Relaxed point defects in Cu2MoO4 (Fddd)

Each is one defect in a periodic cell, named by the atoms that it adds and removes. Nearby atoms may have rearranged, and its site needn't be the most stable one. Unless it was free, the lattice is the bulk crystal's, which may come from another functional.

Ni in place of one Cu atom (Cu19Mo10NiO40, charge +3, atomic moments summing to 2.1 μB), loosely relaxed in r2SCAN:
70
Lattice="0 0 9.9495 -8.9169 -4.63 4.9747 4.4584 -9.26 4.9747" pbc="T T T"
O -2.261 -2.368 2.304
Cu -0.997 -1.068 2.285
Cu 0.9 -3.41 2.594
O -2.207 -4.863 4.728
O -0.048 -6.735 4.81
O -6.877 -4.284 4.813
Cu -3.481 -3.555 4.811
Cu -5.573 -5.56 4.929
Cu -1.558 -1.422 4.916
O 1.951 -4.429 5.114
O -0.14 -2.537 5.211
Mo 1.02 -3.408 6.231
Mo -3.368 -7.847 6.307
O -0.133 -9.539 7.385
O -4.313 -8.935 7.372
O -2.466 -6.782 7.393
Cu -1.179 -5.52 7.55
O 0.211 -4.348 7.528
O -0.107 -0.239 7.524
Cu 1.343 -8.439 7.599
Cu -3.601 -3.354 7.604
O -2.243 -2.129 7.615
O -6.849 -6.672 7.833
O -4.948 -4.574 7.79
O 2.579 -7.144 7.996
Mo -1.135 -1.199 8.646
Mo -1.127 -10.344 8.665
Mo -5.84 -5.66 8.848
O -0.208 -11.428 9.731
O -1.999 -9.168 9.678
O -4.701 -6.678 9.722
Cu 0.967 -3.717 9.735
O -0.157 -2.257 9.674
O 1.616 -9.35 9.753
Cu -3.349 -7.921 9.755
O 2.335 -4.943 9.805
Cu -5.69 -10.322 9.99
O -4.402 -11.567 10.094
O -4.25 -2.235 10.071
Cu -1.094 -5.657 10.199
O -6.848 -4.715 10.167
O -2.424 -4.406 10.173
O 0.125 -7.012 10.279
Mo -3.301 -12.579 11.047
Mo 1.152 -8.195 11.039
Mo -3.349 -3.287 11.189
O 2.699 -7.363 11.658
O -2.21 -11.588 12.004
O -4.189 -13.672 12.1
O -6.809 -6.944 12.059
Cu -5.746 -5.467 12.192
O -4.448 -4.181 12.271
Cu -0.994 -10.29 12.37
O 0.308 -8.995 12.366
O -0.211 -4.863 12.493
O -2.083 -6.98 12.677
Cu -3.024 -8.535 12.904
O -4.199 -9.895 13.211
Mo -1.135 -5.855 13.666
Mo -5.464 -10.728 14.066
O -3.309 -12.82 14.642
O 2.442 -9.378 14.719
Cu 1.152 -8.099 14.868
Cu -0.892 -10.018 15.165
O -2.265 -8.783 15.21
O -4.436 -6.939 15.18
Ni -4.617 -12.503 15.727
Cu -5.269 -10.469 17.118
O -2.273 -11.313 17.705
Cu -3.252 -12.863 17.801

Ni in place of one Cu atom (Cu19Mo10NiO40, charge +2, atomic moments summing to 1 μB), loosely relaxed in r2SCAN:
70
Lattice="0 0 9.9495 -8.9169 -4.63 4.9747 4.4584 -9.26 4.9747" pbc="T T T"
O -2.265 -2.367 2.3
Cu -1 -1.067 2.308
Cu 0.898 -3.403 2.577
O -2.197 -4.865 4.735
O -0.033 -6.741 4.789
O -6.888 -4.286 4.792
Cu -3.479 -3.565 4.833
Cu -5.579 -5.555 4.921
Cu -1.546 -1.408 4.906
O 1.953 -4.422 5.098
O -0.141 -2.531 5.218
Mo 1.023 -3.41 6.224
Mo -3.381 -7.843 6.314
O -0.138 -9.522 7.41
O -4.33 -8.924 7.378
O -2.478 -6.775 7.397
O 0.214 -4.363 7.507
O -0.101 -0.235 7.502
Cu 1.351 -8.432 7.581
Cu -1.179 -5.527 7.558
Cu -3.603 -3.359 7.579
O -2.234 -2.146 7.628
O -6.847 -6.672 7.835
O -4.954 -4.567 7.793
O 2.589 -7.151 8.003
Mo -1.119 -1.203 8.634
Mo -1.128 -10.336 8.673
Mo -5.843 -5.653 8.855
O -0.206 -11.438 9.717
O -2.006 -9.164 9.69
O -4.703 -6.672 9.735
Cu 0.985 -3.727 9.748
O -0.132 -2.264 9.652
O 1.61 -9.359 9.771
Cu -3.351 -7.913 9.786
O 2.346 -4.958 9.819
Cu -5.691 -10.318 9.976
O -4.405 -11.562 10.094
O -4.258 -2.231 10.08
Cu -1.098 -5.659 10.183
O -6.846 -4.709 10.153
O -2.422 -4.399 10.161
O 0.127 -7.008 10.284
Mo -3.303 -12.582 11.038
Mo 1.151 -8.196 11.047
Mo -3.351 -3.287 11.183
O 2.682 -7.364 11.695
O -2.204 -11.599 11.988
O -4.189 -13.678 12.09
O -6.809 -6.951 12.065
Cu -5.749 -5.471 12.185
O -4.449 -4.19 12.258
Cu -0.997 -10.304 12.414
O 0.298 -9 12.362
O -0.217 -4.855 12.494
O -2.088 -6.981 12.678
Cu -3.015 -8.548 12.905
O -4.182 -9.912 13.226
Mo -1.133 -5.857 13.663
Mo -5.448 -10.746 14.082
O -3.293 -12.765 14.663
O 2.459 -9.388 14.71
Cu 1.17 -8.104 14.873
Cu -0.912 -10.019 15.125
O -2.278 -8.779 15.221
O -4.446 -6.931 15.183
Ni -4.648 -12.512 15.727
Cu -5.278 -10.464 17.128
O -2.277 -11.297 17.702
Cu -3.256 -12.849 17.776

One interstitial H atom (Cu16HMo8O32, net moment 1 μB), relaxed in r2SCAN with the lattice free:
57
Lattice="-0.0339 -9.8807 -0.1942 1.2396 -0.2086 -10.0529 7.4996 14.958 4.2067" pbc="T T T"
Mo 2.159 1.396 -8.88
O 4.566 -0.669 -8.045
Cu 3.926 4.066 -7.933
O 1.536 0.101 -7.829
O 3.115 2.427 -7.802
Cu 1.721 -4.296 -7.654
O 2.668 -2.737 -7.574
Mo 3.801 -1.671 -6.763
O 7.095 4.234 -6.132
O 6.238 0.495 -5.847
O 5.061 7.213 -5.785
O 0.82 -7.716 -5.669
Cu 7.447 8.96 -5.749
Cu 5.874 5.55 -5.627
O 8.223 7.319 -5.526
O 3.045 -0.707 -5.444
O 2.214 -4.484 -5.257
Cu 1.763 0.597 -5.332
Cu 3.494 4.088 -5.235
O 4.441 2.56 -5.089
Mo 5.621 1.432 -4.434
Mo 1.46 -3.492 -3.96
H 6.022 5.049 -3.997
O 6.886 2.384 -3.662
Cu 7.4 4.2 -3.546
O 7.861 9.421 -3.35
O 4.864 0.412 -3.166
O 2.609 -2.452 -3.137
Cu 3.552 -0.883 -3.078
O 2.146 2.262 -2.751
O 5.816 7.482 -2.79
O 0.634 -4.456 -2.688
Cu 1.359 0.614 -2.654
Cu 5.35 5.606 -2.66
O 3.692 4.618 -2.548
Mo 7.135 8.395 -2.069
Mo 3.04 3.272 -1.601
O 4.41 2.414 -0.895
Cu 5.267 0.81 -0.741
Cu 6.94 4.243 -0.746
O 5.709 5.609 -0.575
O 6.547 9.336 -0.647
O 7.795 12.489 -0.604
O 1.981 -5.975 -0.446
O 3.745 -2.204 -0.361
Cu 2.979 -0.542 -0.375
Cu 0.978 -4.435 -0.282
O 0.312 -2.73 -0.294
O 1.863 0.919 -0.208
Mo 4.864 6.595 0.695
Cu 6.843 9.179 1.648
O 6.008 7.536 1.651
O 3.952 5.566 1.828
O 7.622 14.238 1.756
Cu 4.648 0.816 1.899
O 5.537 2.415 1.862
Mo 6.696 3.379 2.777

One Cu vacancy (Cu23Mo12O48, net moment 0.7 μB), relaxed in r2SCAN:
83
Lattice="-8.9169 4.63 -4.9747 -8.9169 -4.63 4.9747 -13.3753 13.8899 0" pbc="T T T"
O -9.017 4.874 -2.77
O -13.502 9.536 -2.806
Cu -18.705 12.454 -2.821
O -17.824 14.086 -2.827
Cu -9.919 3.29 -2.655
Cu -14.364 7.914 -2.72
O -15.537 6.498 -2.619
O -19.956 11.103 -2.581
O -24.485 15.788 -2.624
O -6.715 2.689 -2.417
Cu -12.319 5.91 -2.381
O -11.185 7.334 -2.382
Cu -16.733 10.493 -2.394
O -15.629 11.937 -2.388
Cu -21.301 15.22 -2.386
O -17.711 8.964 -2.268
O -13.271 4.359 -2.246
O -22.257 13.67 -2.241
Mo -14.236 3.234 -1.273
Mo -18.682 7.867 -1.272
Mo -23.17 12.5 -1.272
Mo -14.765 13.013 -1.265
Mo -5.852 3.738 -1.231
Mo -10.312 8.358 -1.188
O -13.212 2.209 -0.254
O -6.952 4.693 -0.343
O -11.418 9.462 -0.35
O -22.081 11.52 -0.278
O -15.87 14.033 -0.338
O -17.655 6.853 -0.245
Cu -12.04 0.849 -0.073
Cu -3.662 1.494 -0.082
O -15.29 4.132 -0.146
Cu -16.468 5.506 -0.075
O -19.727 8.78 -0.143
Cu -20.898 10.166 -0.121
Cu -12.573 10.807 -0.078
O -24.252 13.345 -0.124
O -4.955 2.764 0.02
Cu -9.749 3.218 0.008
Cu -14.216 7.855 0.017
Cu -23.517 8.507 0.04
O -13.874 12.066 -0.028
Cu -18.71 12.449 -0.022
O -15.924 0.482 0.108
O -8.479 1.926 0.064
Cu -19.188 3.751 0.117
O -12.899 6.606 0.079
O -9.576 7.413 0.084
O -24.683 9.9 0.123
O -17.419 11.183 0.065
Cu -28.146 12.971 0.101
O -6.538 -0.115 0.178
O -18.014 2.385 0.22
O -11 4.504 0.189
O -20.324 5.164 0.152
O -22.422 7.076 0.186
O -15.456 9.155 0.204
O -26.928 11.641 0.207
Mo -7.572 0.896 1.204
Mo -16.973 1.38 1.249
Mo -12 5.546 1.207
Mo -21.435 6.046 1.235
Mo -16.508 10.162 1.213
Mo -25.849 10.681 1.232
O -8.683 -0.08 2.183
O -13.122 4.57 2.169
O -17.6 9.178 2.204
O -16.001 2.376 2.343
O -11.632 -2.194 2.436
Cu -10.24 -1.007 2.396
Cu -14.636 3.576 2.354
O -20.531 7.038 2.413
Cu -19.142 8.222 2.386
O -15.172 6.877 2.541
O -6.277 -2.37 2.555
Cu -12.137 1.099 2.598
O -10.734 2.262 2.569
Cu -16.506 5.631 2.628
Cu -21.032 10.323 2.578
O -22.574 9.358 2.724
O -13.659 0.132 2.787
O -18.015 4.642 2.855

One interstitial H atom (Cu20HMo10O40, charge +1), loosely relaxed in r2SCAN:
71
Lattice="0 0 9.9495 -8.9169 -4.63 4.9747 4.4584 -9.26 4.9747" pbc="T T T"
O -2.253 -2.461 2.332
Cu -1.025 -1.133 2.433
Cu 1.079 -3.598 2.586
O -0.373 -7.039 4.725
O -2.162 -4.866 4.857
Cu -3.444 -3.586 4.917
Cu -5.408 -5.629 5.023
O -6.758 -4.409 5.099
O 2.103 -4.428 5.121
Cu -0.901 -0.916 5.074
O 0.1 -2.431 5.183
Mo -3.333 -8.08 6.232
Mo 1.132 -3.423 6.222
O -2.217 -7.15 7.224
O 0.19 -4.452 7.332
O -4.418 -8.894 7.363
Cu -1.037 -5.786 7.383
Cu 1.137 -8.232 7.462
Cu -3.448 -3.498 7.538
O -0.148 -9.511 7.556
O 2.406 -6.951 7.633
O -6.649 -6.865 7.623
O -4.653 -4.857 7.601
O -0.123 -0.279 7.606
O -2.164 -2.225 7.651
Mo -1.137 -10.482 8.675
Mo -5.633 -5.874 8.683
Mo -1.154 -1.23 8.706
O -2.116 -9.462 9.74
O -4.611 -6.86 9.743
O 2.217 -4.938 9.71
O -0.123 -11.439 9.768
Cu -3.432 -8.228 9.818
O -6.621 -4.913 9.8
O -0.192 -2.242 9.804
Cu 0.89 -3.706 9.888
Cu -1.06 -5.749 10.025
Cu -5.464 -10.278 10.058
O 2.387 -8.783 10.091
O 0.118 -7.118 10.126
O -2.322 -4.464 10.126
O -4.202 -2.382 10.094
O -4.276 -11.641 10.193
Mo -3.262 -12.687 11.201
Mo 1.214 -8.012 11.192
Mo -3.274 -3.418 11.194
O 0.335 -9.17 12.208
O -6.761 -7.056 12.242
O -4.252 -13.688 12.289
O -2.234 -11.718 12.275
Cu -0.869 -10.523 12.346
O 2.066 -6.928 12.304
Cu -5.562 -5.7 12.333
O -4.342 -4.361 12.256
Cu -3.718 -7.887 12.396
O -4.822 -9.333 12.538
O -2.33 -6.722 12.536
O -0.176 -4.898 12.651
Mo -5.631 -10.453 13.616
Mo -1.255 -5.873 13.664
O -4.259 -11.198 14.721
O 2.34 -9.431 14.727
Cu 0.914 -8.312 14.77
Cu -3.415 -12.865 14.854
H -3.514 -10.468 14.909
Cu -0.994 -10.326 15.016
O -2.566 -9.371 15.14
O -4.271 -7.053 15.092
Cu -5.752 -10.124 17.443
Cu -3.298 -12.891 17.492
O -2.163 -11.483 17.581

One interstitial H atom (Cu20HMo10O40, charge -1), loosely relaxed in r2SCAN:
71
Lattice="0 0 9.9495 -8.9169 -4.63 4.9747 4.4584 -9.26 4.9747" pbc="T T T"
O -2.378 -2.49 2.218
Cu -1.203 -1.122 2.395
Cu 0.968 -3.608 2.505
Mo -1.053 -5.68 4.035
Cu 1.37 -7.836 4.93
Cu -5.668 -5.868 5.049
O -1.928 -4.467 5.007
Cu -3.184 -3.154 4.988
O 0.153 -6.485 5.08
O -6.84 -4.485 5.104
Cu -1.071 -1.203 5.067
O 0.212 -2.472 5.19
Mo -3.395 -8.132 6.234
Mo 1.137 -3.472 6.327
O -2.368 -7.068 7.224
O -4.457 -9.024 7.328
O 0.104 -4.429 7.411
O 0.063 -9.465 7.487
Cu 1.319 -8.147 7.503
O -6.799 -6.82 7.527
Cu -1.161 -5.737 7.466
O -4.718 -4.802 7.466
Cu -3.429 -3.503 7.539
O 2.509 -6.765 7.609
O -0.029 -0.272 7.593
O -2.168 -2.187 7.704
Mo -1.005 -10.471 8.5
Mo -5.696 -5.846 8.541
Mo -1.1 -1.171 8.693
O -2.25 -9.472 9.194
O -4.644 -6.909 9.435
O -6.585 -4.867 9.737
O -0.108 -11.234 9.848
O -0.14 -2.152 9.817
Cu -3.112 -7.906 9.905
Cu 1.151 -3.441 9.875
O -4.372 -11.784 10.014
Cu -5.638 -10.495 10.043
O 0.224 -7.131 10.026
O -2.309 -4.527 10.041
O -4.384 -2.63 10.002
Cu -1.31 -6.086 10.14
O 2.177 -9.135 10.202
O -6.725 -9.075 10.277
Mo -3.39 -12.736 11.138
H -2.188 -7.402 11.114
Mo -3.332 -3.554 11.106
Mo 1.133 -8.094 11.193
O -4.39 -13.72 12.227
O -2.425 -11.683 12.189
O 0.022 -9.021 12.22
O -4.218 -4.624 12.203
Cu -1.276 -10.281 12.291
Cu -3.038 -8.189 12.297
O 2.056 -7.071 12.322
O -6.809 -7.111 12.411
Cu -5.555 -5.812 12.396
O -0.283 -4.948 12.531
O -4.411 -9.375 12.789
O -2.18 -6.889 13.465
Mo -5.476 -10.402 13.742
O 2.401 -9.323 14.664
O -4.552 -11.442 14.849
O -6.553 -9.425 14.766
Cu -3.296 -12.749 14.858
Cu -1.27 -10.654 14.977
O -4.435 -7.187 15.111
O -2.426 -9.273 15.231
Cu -3.062 -13.019 17.434
O -1.783 -11.711 17.416
Cu -5.756 -10.272 17.38

One interstitial Cl atom (ClCu20Mo10O40, charge -1), loosely relaxed in r2SCAN:
71
Lattice="0 0 9.9495 -8.9169 -4.63 4.9747 4.4584 -9.26 4.9747" pbc="T T T"
Cu -1.163 -1.137 2.312
Cu 1.076 -3.595 2.494
O -2.105 -5.031 4.832
O -4.673 -2.429 4.929
Cu -5.562 -5.65 4.976
Cu -3.471 -3.811 4.961
Cu -1.051 -0.854 4.966
Cu 1.361 -7.998 5.089
O 0.293 -6.516 5.091
O -6.929 -4.437 5.057
O 0.049 -2.301 5.137
Mo -3.386 -8.049 6.216
Mo 1.11 -3.197 6.254
O -2.228 -7.082 7.161
O -4.45 -8.967 7.304
Cu -1.094 -5.628 7.342
O 0.171 -4.275 7.331
O -4.573 -4.957 7.495
O 2.397 -6.926 7.644
O -6.725 -6.799 7.588
Cu -3.207 -3.742 7.648
O 0.042 -9.751 7.652
Cu 1.354 -8.457 7.654
O -2.15 -2.253 7.687
Mo -1.073 -10.751 8.614
Mo -5.544 -5.947 8.604
Mo -1.149 -1.219 8.705
O -4.488 -7.078 9.423
O -1.889 -9.59 9.72
Cu -3.244 -8.378 9.739
O -0.043 -2.194 9.695
O -6.353 -4.893 9.821
Cu 1.064 -3.644 9.792
O 2.123 -8.8 9.921
O -2.539 -4.311 9.861
Cu -1.288 -5.648 9.978
O -4.336 -2.36 9.998
Cu -5.471 -10.133 10.096
O -4.407 -11.62 10.175
O -6.696 -8.781 10.223
O -0.085 -7.006 10.237
Mo 1.058 -8.016 11.138
Mo -3.397 -12.696 11.166
Mo -3.514 -3.431 11.159
Cl -3.603 -5.844 11.991
O -2.276 -2.547 12.037
O 0.314 -9.301 12.089
O -4.376 -13.708 12.248
Cu -1.045 -10.506 12.198
O -6.908 -6.696 12.243
O -2.326 -11.793 12.254
O 2.023 -7.032 12.265
Cu -5.971 -5.056 12.362
O -4.895 -3.452 12.431
O 4.163 -9.409 12.539
O -4.508 -9.526 12.579
O -0.147 -4.921 12.612
Cu -2.937 -8.549 12.661
O -1.505 -7.429 13.067
Mo -5.502 -10.541 13.657
Mo -0.91 -5.961 13.841
O -4.459 -11.534 14.693
O -6.536 -9.547 14.717
Cu -3.207 -12.862 14.845
O 2.39 -9.479 14.831
Cu -1.23 -10.424 14.916
O -2.52 -9.159 15.075
O -4.396 -7.042 15.125
Cu -3.561 -12.667 17.434
Cu -5.731 -10.261 17.377
O -2.504 -11.201 17.566

One interstitial Cl atom (ClCu20Mo10O40, charge +1), loosely relaxed in r2SCAN:
71
Lattice="0 0 9.9495 -8.9169 -4.63 4.9747 4.4584 -9.26 4.9747" pbc="T T T"
O -2.395 -2.503 2.26
Cu -1.208 -1.132 2.383
Cu 0.985 -3.325 2.545
Mo -1.038 -5.514 4.045
Cu 1.415 -7.729 4.852
O 0.118 -6.441 5.032
O -6.852 -4.576 5.081
O -1.898 -4.376 5.118
Cu -3.109 -3 5.068
Cu -0.983 -1.131 5.122
O 0.292 -2.43 5.164
Mo -3.39 -8.164 6.244
Mo 1.187 -3.429 6.334
O -2.371 -6.989 7.058
O 0.125 -9.608 7.274
O -4.585 -8.852 7.434
Cu 1.327 -8.268 7.418
O -6.704 -6.61 7.367
Cu -1.165 -5.66 7.366
O 0.135 -4.37 7.422
O -4.554 -4.754 7.563
Cu -3.437 -3.307 7.632
O 0.062 -0.247 7.572
O -2.135 -2.026 7.659
O 2.33 -6.821 7.792
Mo -0.9 -10.589 8.335
Mo -5.657 -5.741 8.541
O -2.326 -9.649 8.696
Mo -1.041 -1.083 8.685
Cu -3.741 -8.512 9.24
O -4.759 -6.888 9.522
O -6.591 -4.755 9.678
O -0.071 -11.111 9.836
O -0.16 -2.139 9.807
Cu 0.933 -3.597 9.93
O -4.267 -2.641 9.91
Cu -0.913 -5.776 9.982
O -2.089 -4.402 9.971
O -4.243 -11.704 10.09
Cu -5.541 -10.446 10.094
O 0.119 -7.256 10.115
O 2.134 -4.965 10.123
O -6.704 -9.083 10.303
O 2.275 -9.048 10.274
Mo -3.223 -3.559 11.04
Mo -3.34 -12.794 11.151
Cl -2.74 -8.379 11.183
Mo 1.128 -8.135 11.275
O -4.057 -4.76 12.015
O -4.424 -13.703 12.223
O -2.282 -11.876 12.237
Cu -0.99 -10.597 12.274
O 0.173 -9.194 12.313
Cu -5.448 -5.85 12.307
O -6.773 -7.062 12.421
O 1.962 -7.022 12.402
Cu -7.322 -3.897 12.439
O -0.225 -4.677 12.647
O -4.858 -9.277 12.951
Cu -3.644 -7.819 13.125
O -2.208 -6.633 13.349
Mo -5.713 -10.451 13.927
O 2.513 -9.187 14.655
Cu -3.299 -12.652 14.86
O -4.584 -11.38 14.932
O -4.407 -7.326 14.942
Cu -1.215 -10.705 14.95
Cu -5.722 -6.022 14.992
O -2.415 -9.375 15.364
O -1.469 -11.977 17.318
Cu -5.899 -10.148 17.373

One interstitial Cl atom (ClCu20Mo10O40, atomic moments summing to 1 μB), loosely relaxed in r2SCAN:
71
Lattice="0 0 9.9495 -8.9169 -4.63 4.9747 4.4584 -9.26 4.9747" pbc="T T T"
Cu 1.208 -3.717 2.396
O -2.199 -2.389 2.397
Cu -1.044 -0.99 2.474
O -2.156 -4.836 4.679
O -0.075 -6.692 4.763
Cu -3.345 -3.507 4.939
Cu -5.596 -5.755 4.989
O -0.041 -2.596 5.069
Cu -1.312 -1.315 5.074
O -6.912 -4.529 5.168
Mo -3.247 -7.936 6.191
Mo 1.098 -3.363 6.185
O -4.104 -9.149 7.166
O -2.412 -6.864 7.336
Cu 0.879 -8.214 7.372
O -6.401 -7.067 7.42
O 2.029 -6.79 7.381
O 0.179 -4.327 7.365
O -0.301 -9.618 7.477
Cu -1.153 -5.561 7.463
Cu -3.417 -3.457 7.608
O -2.134 -2.14 7.612
O -0.058 -0.177 7.599
O -4.72 -4.736 7.742
O -2.314 -11.529 8.253
Mo -5.653 -5.975 8.616
Mo -1.105 -1.122 8.664
Mo -1.131 -10.43 8.876
O -6.956 -5.262 9.564
O 2.243 -4.802 9.58
O -4.629 -6.853 9.764
Cu 0.971 -3.53 9.76
O -0.177 -2.128 9.796
O -0.028 -11.369 9.9
O -1.942 -9.255 9.946
Cu -5.502 -10.259 10.008
Cu -3.355 -8.12 9.976
O -3.932 -2.147 10.042
O -4.403 -11.686 10.143
O -6.777 -8.985 10.126
O 0.301 -6.974 10.106
Cu -0.887 -5.587 10.094
O 1.904 -9.286 10.233
O -2.268 -4.407 10.208
Mo -3.32 -12.633 11.157
Mo 1.183 -8.023 11.232
Mo -3.213 -3.282 11.192
O -2.193 -11.594 12.013
O -6.851 -6.877 12.144
O -4.448 -4.153 12.139
Cu -5.717 -5.456 12.246
O 2.294 -7.111 12.282
O -4.283 -13.515 12.429
Cu -1.124 -10.169 12.363
O 0.092 -8.808 12.406
O -0.171 -4.923 12.434
Cu -3.269 -8.448 12.616
O -2.209 -6.94 12.641
O -4.51 -9.805 12.696
Mo -5.842 -10.625 13.56
Mo -1.162 -5.866 13.591
Cu -3.935 -13.257 14.478
O -5.267 -11.876 14.67
O 2.422 -9.303 14.686
Cu 1.1 -8.071 14.735
O -2.069 -8.702 15.062
O -4.332 -7.045 15.058
Cu -0.737 -10.019 15.178
Cl -2.427 -11.667 15.268
Cu -3.304 -12.75 17.028
Cu -5.361 -10.442 17.288

One interstitial Mg atom (Cu20MgMo10O40, charge +2), loosely relaxed in r2SCAN:
71
Lattice="0 0 9.9495 -8.9169 -4.63 4.9747 4.4584 -9.26 4.9747" pbc="T T T"
O -2.484 -2.161 2.094
Cu 1.193 -3.481 2.463
Cu 0.148 -1.277 3.596
O -0.014 -6.68 4.67
O -2.089 -4.822 4.8
Cu -3.319 -3.496 4.84
O 0.077 -2.454 5.057
O -6.899 -4.59 5.186
Cu -1.543 -1.544 5.435
Mo -3.456 -8.228 6.14
Mo 1.12 -3.466 6.161
Mg 2.224 -9.4 7.009
O 4.296 -9.309 7.22
O -4.449 -9.228 7.219
O -2.395 -7.2 7.152
Cu -1.209 -5.799 7.219
O 0.08 -4.483 7.18
O 2.348 -7.183 7.541
Cu -3.221 -3.339 7.501
O -2.025 -1.931 7.547
O -6.436 -6.795 7.562
O -4.433 -4.704 7.608
O 0.27 -9.253 7.689
Cu 0.529 -7.274 8.265
Mo -0.904 -10.308 8.586
Mo -5.415 -5.766 8.628
Mo -1.016 -1.008 8.72
O 2.271 -4.945 9.574
O -0.007 -2.122 9.614
O -0.105 -11.455 9.653
O -1.913 -9.338 9.662
O -4.411 -6.723 9.722
O -6.52 -4.851 9.685
Cu 1.195 -3.484 9.734
Cu -3.096 -7.97 9.825
Cu -1.18 -5.754 9.94
Cu -5.605 -10.479 9.99
O -2.276 -4.318 10.048
O -4.481 -2.618 10.015
O -4.376 -11.818 10.133
O -6.765 -9.08 10.099
O 0.016 -7.124 10.119
O 1.86 -9.294 10.262
Mo -3.353 -3.407 11.127
Mo -3.472 -12.884 11.202
Mo 0.918 -8.202 11.273
O -6.802 -7.076 12.185
O -2.484 -11.929 12.313
O -0.146 -9.151 12.307
Cu -5.489 -5.803 12.324
O -4.22 -4.478 12.259
Cu -1.369 -10.491 12.427
O 1.992 -7.27 12.366
O -4.59 -9.616 12.534
Cu -3.323 -8.268 12.5
O -0.169 -4.718 12.498
O -2.125 -6.869 12.622
Mo -5.624 -10.632 13.557
Mo -1.119 -5.766 13.593
Cu 1.405 -7.824 14.559
O -4.647 -11.555 14.706
Cu -3.272 -12.753 14.788
O 2.436 -9.331 14.911
Cu -1.408 -10.697 15.01
O -2.509 -9.248 14.996
O -4.459 -7.25 15.007
Cu -5.741 -5.973 14.963
Cu -5.659 -10.576 17.316
Cu -3.234 -12.501 17.432
O -1.934 -11.2 17.375
O -4.471 -13.817 17.707

One interstitial Mg atom (Cu20MgMo10O40), loosely relaxed in r2SCAN:
71
Lattice="0 0 9.9495 -8.9169 -4.63 4.9747 4.4584 -9.26 4.9747" pbc="T T T"
O -2.226 -2.915 2.384
Cu 1.499 -3.278 2.499
Cu -0.676 -1.855 2.497
O -2.312 -4.522 4.741
O 0.073 -2.888 4.866
Cu -3.492 -3.206 5.045
Cu 3.08 -6.413 5.136
O 2.221 -4.773 5.118
Cu -1.278 -1.665 5.057
O -6.658 -4.771 5.357
Mo 1.071 -3.799 6.047
Cu -0.989 -6.283 7.138
O 0.025 -4.781 7.082
O -4.409 -9.459 7.182
O -2.196 -7.643 7.155
Cu 1.115 -7.829 7.436
O 2.436 -6.539 7.442
O -8.643 -4.896 7.453
O 0.317 -9.517 7.642
O -2.073 -11.128 7.693
O -4.577 -4.312 7.703
O -2.21 -1.502 7.798
O -6.074 -6.744 7.881
Cu -3.562 -2.769 8.035
Mo -1.02 -10.168 8.734
Mo -5.398 -5.401 8.819
O 2.084 -4.472 9.521
O -1.934 -8.962 9.625
O -6.659 -4.513 9.692
Cu -2.914 -7.429 9.872
Cu -0.635 -5.905 9.856
Cu 0.938 -3.04 9.85
O -0.353 -1.673 9.884
O -4.685 -12.546 10.03
O -0.365 -11.232 9.984
O -4.189 -6.052 10.009
O -1.925 -4.652 9.958
O 2.081 -9.492 10.192
O 0.676 -7.106 10.243
O -3.983 -2.736 10.255
Mo -3.42 -13.119 11.218
Mo 1.241 -8.405 11.3
Mo -3.142 -4.357 11.281
O -2.688 -11.759 12.081
O -0.123 -9.174 12.112
O -6.988 -7.304 12.087
O -2.396 -6.148 12.195
Cu -1.276 -10.593 12.288
O -4.611 -4.622 12.332
O 0.124 -4.437 12.29
Cu -5.786 -5.981 12.396
Cu -3.48 -7.631 12.492
O 2.382 -7.812 12.607
O -4.516 -9.136 12.726
O -8.781 -4.678 12.663
Mo -1.303 -5.025 13.291
Mo -5.668 -10.122 13.628
Mo 3.278 -9.751 13.799
O -0.427 -6.391 14.151
Cu 0.712 -7.721 14.691
Cu -3.44 -12.424 14.818
O -4.824 -11.198 14.789
Cu -1.091 -11.038 14.937
O -2.324 -9.668 15.038
O 1.874 -9.175 15.002
O -4.24 -7.487 15.032
Cu -5.56 -6.206 15.016
Mo -3.296 -8.589 16.066
Mg 1.376 -10.629 16.28
Cu -3.195 -12.542 17.436
Cu -5.415 -10.961 17.418

One interstitial Mg atom (Cu20MgMo10O40, charge +1, atomic moments summing to 0.9 μB), loosely relaxed in r2SCAN:
71
Lattice="0 0 9.9495 -8.9169 -4.63 4.9747 4.4584 -9.26 4.9747" pbc="T T T"
O -2.247 -2.394 2.277
Cu -0.958 -1.128 2.374
Cu 0.817 -3.317 2.561
O -0.262 -6.799 4.764
O -2.31 -4.89 4.826
Cu -3.612 -3.629 4.927
Cu -5.431 -5.809 5.017
Cu -0.842 -1.07 4.961
O -6.708 -4.529 5.111
O 0.299 -2.481 5.066
O 2.15 -4.592 5.267
Mo -3.224 -8.099 6.235
Mo 1.223 -3.447 6.239
O -2.186 -7.059 7.207
Cu -0.988 -5.727 7.405
O 0.148 -4.319 7.356
O -4.176 -9.003 7.46
Cu 0.982 -8.15 7.525
O -0.222 -9.507 7.582
O -6.741 -6.736 7.553
O -4.54 -4.972 7.647
Cu -3.423 -3.544 7.567
O 2.185 -6.808 7.669
O -2.242 -2.176 7.65
Mo -1.241 -10.435 8.683
Mo -5.711 -5.828 8.676
Mo -1.227 -1.129 8.655
O -0.259 -11.459 9.725
Cu -3.769 -8.379 9.691
O -6.627 -4.726 9.713
O -0.143 -2.045 9.711
O -2.156 -9.306 9.813
O -4.879 -6.929 9.797
O 2.159 -4.832 9.853
Cu 0.951 -3.48 9.871
O 2.258 -9.13 9.961
Cu -0.729 -5.562 10.007
O -2.12 -4.38 10.089
O -4.209 -2.483 10.061
O -4.08 -11.643 10.166
Cu -5.408 -10.41 10.151
O 0.102 -7.173 10.316
Mo -3.145 -12.745 11.203
Mg -1.377 -8.131 11.204
Mo 1.525 -8.091 11.21
Mo -3.182 -3.436 11.151
O 0.125 -9.028 12.134
O -4.155 -4.475 12.225
O -4.228 -13.65 12.277
O -2.041 -11.867 12.277
O -6.699 -7.048 12.263
Cu -5.4 -5.79 12.314
Cu -0.663 -10.672 12.403
O 2.273 -7.014 12.418
O 4.125 -9.379 12.459
O -2.214 -6.893 12.515
Cu -3.773 -7.898 12.644
O -4.781 -9.413 12.686
O -0.311 -4.735 12.682
Mo -5.758 -10.446 13.742
Mo -1.283 -5.808 13.681
O 2.265 -9.389 14.73
Cu -3.521 -12.786 14.808
O -4.75 -11.443 14.817
Cu 0.94 -8.156 14.802
Cu -0.918 -10.356 14.989
O -4.252 -7.192 15.038
O -2.268 -9.163 15.151
Cu -3.574 -12.656 17.428
Cu -5.333 -10.407 17.488
O -2.276 -11.407 17.599
